Relaxed structures: P63/mmc TaS2(0001) on Pm-3n V3Si(111)

4 cells of TaS2(0001) on 1 of V3Si(111), with [2-1-10] along [10-1]; the film is strained by −0.5% and −0.5% in the plane and +0.5% along its normal. The learned potential PET-MAD placed the film on the substrate, for up to three pairs of terminations. DFT then relaxed up to 6 Å on each side of the interface, with the rest of the substrate held and the rest of the film rigid, and the same atoms of each slab alone.

The interface (16 S, 9 Si, 8 Ta and 27 V atoms), relaxed in r2SCAN+rVV10:
60
Lattice="6.6093 0 0 -3.3046 5.7238 0 0 0 35.84" pbc="T T F"
Si 3.299 5.721 6.98
V 4.011 0.425 7.554
V 1.659 2.029 7.553
V 4.231 3.269 7.551
Si -0.003 3.816 8.306
V 1.681 0.085 8.79
V 5.691 1.418 8.789
V 2.534 4.222 8.791
Si 3.301 1.909 9.517
V 0.835 2.348 10.171
V -1.693 3.824 10.174
V 0.85 5.278 10.172
Si 6.607 0 10.815
V 2.471 0.471 11.508
V 4.965 1.905 11.506
V 2.477 3.35 11.508
Si 0 3.816 12.16
V 4.957 0 12.835
V 0.826 1.431 12.835
V -2.478 4.293 12.835
Si 3.306 1.908 13.539
V -0.811 2.351 14.208
V 1.676 3.843 14.204
V -0.861 5.251 14.207
Si 0 0 14.861
V 4.188 0.395 15.488
V 1.554 1.898 15.49
V 4.172 3.429 15.491
Si 0 3.816 16.199
V -0.791 1.448 16.993
V 2.447 4.315 16.994
V -1.654 5.684 16.995
Si 3.305 1.907 17.102
V 1.17 2.635 18.174
V -1.607 3.39 18.176
V 0.441 5.417 18.175
S 1.66 0.793 19.588
S 5.092 1.043 19.587
S 3.16 3.89 19.587
S 0 3.816 19.799
Ta 0 0 21.28
Ta 3.373 0.038 21.272
Ta 1.651 2.783 21.271
Ta 4.888 2.902 21.272
S 1.679 0.914 22.821
S 4.978 0.997 22.821
S 0 3.816 22.823
S 3.256 3.813 22.821
S -0.003 1.91 25.811
S 3.302 1.91 25.811
S -1.655 4.772 25.811
S 1.649 4.772 25.811
Ta 1.648 2.861 27.363
Ta 4.952 2.861 27.363
Ta -0.005 5.723 27.363
Ta 3.3 5.723 27.363
S -0.007 1.905 28.928
S 3.298 1.905 28.928
S -1.659 4.767 28.928
S 1.645 4.767 28.928

The strained slab of P63/mmc TaS2(0001) alone (16 S and 8 Ta atoms), relaxed in r2SCAN+rVV10:
24
Lattice="6.6093 0 0 -3.3046 5.7238 0 0 0 22.4" pbc="T T F"
S 1.657 0.955 6.598
S 4.961 0.955 6.597
S 0.004 3.817 6.598
S 3.309 3.817 6.598
Ta -0.001 0.005 8.161
Ta 3.305 0.004 8.16
Ta -1.652 2.865 8.161
Ta 1.651 2.865 8.16
S 1.655 0.956 9.716
S 4.959 0.956 9.716
S 0.002 3.818 9.715
S 3.307 3.817 9.715
S 0 1.913 12.685
S 3.304 1.913 12.685
S -1.653 4.775 12.685
S 1.652 4.775 12.685
Ta 3.303 0.002 14.236
Ta 6.607 0.002 14.236
Ta 1.65 2.864 14.236
Ta 4.955 2.864 14.236
S -0.004 1.908 15.802
S 3.301 1.908 15.802
S -1.656 4.77 15.802
S 1.648 4.77 15.802

The interface (16 S, 9 Si, 8 Ta and 27 V atoms), relaxed in r2SCAN+rVV10:
60
Lattice="6.6093 0 0 -3.3046 5.7238 0 0 0 35.84" pbc="T T F"
V 3.938 0.502 6.857
V 1.762 2.041 6.859
V 4.19 3.163 6.859
Si -0.005 3.814 7.463
V 1.673 0.099 8.021
V 5.681 1.404 8.023
V 2.55 4.22 8.021
Si 3.301 1.906 8.849
V 0.807 2.342 9.377
V -1.685 3.852 9.377
V 0.87 5.253 9.375
Si 6.606 0 10.062
V 2.467 0.461 10.762
V 4.975 1.906 10.76
V 2.47 3.357 10.76
Si -0.002 3.815 11.388
V 4.957 0 12.067
V 0.826 1.431 12.067
V -2.478 4.293 12.067
Si 3.305 1.908 12.751
V -0.832 2.357 13.434
V 1.679 3.824 13.431
V -0.849 5.265 13.435
Si 6.608 0.001 14.116
V 4.146 0.443 14.731
V 1.612 1.914 14.732
V 4.15 3.371 14.732
Si -0.002 3.817 15.419
V -0.807 1.51 16.119
V 2.398 4.272 16.119
V -1.597 5.668 16.118
Si 3.303 1.908 16.584
V 1.052 2.595 17.478
V -1.588 3.515 17.475
V 0.529 5.341 17.479
Si 0 0.001 17.823
S 3.339 0.001 19.812
S 1.638 2.84 19.809
S -1.661 2.893 19.809
S 0.003 0.003 19.985
Ta 3.308 1.913 21.399
Ta -0.003 1.96 21.444
Ta 1.619 4.739 21.445
Ta -1.6 4.754 21.445
S 0.002 0.005 22.948
S 3.315 0.024 22.966
S 1.667 2.85 22.968
S 4.938 2.863 22.966
S 1.646 0.969 25.902
S 4.95 0.969 25.902
S -0.007 3.831 25.902
S 3.298 3.831 25.902
Ta -0.009 1.92 27.453
Ta 3.296 1.92 27.453
Ta -1.661 4.782 27.453
Ta 1.644 4.782 27.453
S 1.642 0.964 29.018
S 4.946 0.964 29.018
S -0.011 3.826 29.018
S 3.294 3.826 29.018
